Relaxed structures: Im-3m Na(110) on Cmcm YSi(010)

4 cells of Na(110) on 3 of YSi(010), with [001] along [100]; the film is strained by +2.2% and −2.7% in the plane and −0.2% along its normal. The learned potential PET-MAD placed the film on the substrate, for up to three pairs of terminations. DFT then relaxed up to 6 Å on each side of the interface, with the rest of the substrate held and the rest of the film rigid, and the same atoms of each slab alone.

The strained slab of Im-3m Na(110) alone (Na16), relaxed in r2SCAN+rVV10:
16
Lattice="0 4.2762 0 -11.5105 0 0 0 0 22.4" pbc="T T F"
Na -0.958 0.048 6.8
Na -6.703 0.097 6.787
Na -9.583 2.211 6.759
Na -3.861 2.189 6.806
Na -3.813 0.054 9.72
Na -0.932 2.265 9.719
Na -9.539 0.062 9.763
Na -6.729 2.207 9.788
Na -6.704 0.053 12.69
Na -0.949 0.053 12.69
Na -9.582 2.191 12.69
Na -3.827 2.191 12.69
Na -9.582 0.057 15.641
Na -3.827 0.057 15.641
Na -6.704 2.195 15.641
Na -0.949 2.195 15.641
